Relaxed structures: InAs/AlAs0.125Sb0.875 on InAs(110)

Each layer is strained to the substrate's lattice, and an alloy is one quasirandom cell.

A superlattice of the two layers (Al32As36In32Sb28), relaxed in r2SCAN:
128
Lattice="8.6069 0 0 0 12.172 0 0 0 34.5067" pbc="T T T"
As 2.154 4.474 0.987
As 2.155 10.545 1.045
As 6.451 10.541 1
In 0.005 12.078 1.042
As 6.452 4.478 1.057
In 0.004 5.995 1.111
In 4.299 6.011 1.09
In 4.297 12.086 1.076
In 2.152 2.926 3.148
As 4.305 1.408 3.24
As 8.604 1.405 3.214
In 6.454 2.932 3.198
As 4.306 7.509 3.247
In 2.151 9.022 3.208
In 6.455 9.036 3.184
As 8.603 7.509 3.255
As 2.151 4.446 5.324
As 6.456 4.452 5.358
In 0.001 5.975 5.395
In 4.302 5.975 5.391
As 2.15 10.546 5.362
As 6.456 10.547 5.352
In 0.001 12.072 5.384
In 4.302 12.067 5.395
As 0.001 1.415 7.545
As 4.302 1.418 7.543
In 2.151 2.942 7.5
In 6.456 2.938 7.516
As 0 7.499 7.543
As 4.303 7.499 7.543
In 2.151 9.024 7.516
In 6.456 9.025 7.511
As 2.151 4.453 9.669
As 6.456 4.456 9.672
In 0.001 5.979 9.697
In 4.303 5.979 9.703
As 2.151 10.547 9.671
As 6.456 10.546 9.671
In 0.001 12.074 9.714
In 4.303 12.069 9.699
In 2.151 2.94 11.831
In 6.456 2.935 11.822
In 2.151 9.023 11.818
In 6.457 9.022 11.822
As 0.001 1.409 11.888
As 4.303 1.415 11.856
As 0.001 7.499 11.851
As 4.303 7.5 11.861
As 2.155 4.462 13.988
As 6.452 4.467 13.964
In 0 5.981 14.01
In 4.304 5.995 14.034
As 2.154 10.542 13.97
As 6.453 10.542 13.977
In 4.303 12.064 14.014
In 0.001 12.059 14.061
In 2.148 2.942 16.14
In 6.459 2.951 16.108
In 2.147 9.05 16.134
As 4.308 1.422 16.167
As 8.603 1.419 16.234
As 4.307 7.517 16.207
As 8.604 7.52 16.161
In 6.462 9.066 16.153
Al 4.3 0.131 18.247
Al 0.003 6.194 18.211
Sb 6.476 4.638 18.342
Al 4.301 6.158 18.251
Sb 2.132 10.796 18.342
Al 0.009 0.221 18.39
Sb 2.131 4.637 18.381
Sb 6.478 10.793 18.387
Sb 4.286 1.663 20.435
Sb 0.02 7.665 20.432
Sb 4.283 7.664 20.444
As 0.028 1.662 20.467
Al 6.566 3.062 20.485
Al 2.152 9.232 20.471
Al 6.455 9.192 20.508
Al 2.054 3.155 20.6
Al 0.001 0.199 22.499
Al 4.305 0.109 22.583
As 2.131 4.635 22.625
Sb 6.467 4.647 22.613
Al 0.105 6.097 22.591
Al 4.191 6.074 22.584
Sb 2.13 10.781 22.614
Sb 6.479 10.78 22.621
Sb 4.28 1.649 24.745
Al 2.142 3.232 24.69
Sb 0.017 7.678 24.738
Sb 4.286 7.68 24.741
Sb 0.019 1.641 24.753
Al 6.459 3.147 24.79
Al 6.471 9.234 24.781
Al 2.136 9.258 24.794
Al 4.29 0.13 26.932
Al 0.005 6.19 26.927
Al 4.297 6.165 26.938
Al 0.016 0.218 27.031
Sb 2.135 4.63 26.968
Sb 6.471 4.636 26.982
Sb 2.13 10.779 26.978
Sb 6.477 10.778 26.976
As 0.025 1.66 29.087
Sb 4.289 1.657 29.103
Al 6.564 3.061 29.134
Sb 0.016 7.678 29.115
Sb 4.285 7.676 29.107
Al 2.151 9.237 29.136
Al 6.454 9.211 29.144
Al 2.056 3.144 29.208
Al 0 0.208 31.11
Al 4.305 0.109 31.244
Al 0.105 6.089 31.246
Al 4.191 6.054 31.212
As 2.128 4.62 31.254
Sb 6.47 4.631 31.285
Sb 2.125 10.785 31.292
Sb 6.484 10.782 31.279
Sb 0.017 1.66 33.336
Sb 4.283 7.677 33.333
Sb 4.282 1.666 33.383
Al 2.145 3.245 33.359
Sb 0.02 7.675 33.376
Al 6.463 9.21 33.441
Al 6.457 3.162 33.502
Al 2.144 9.246 33.481
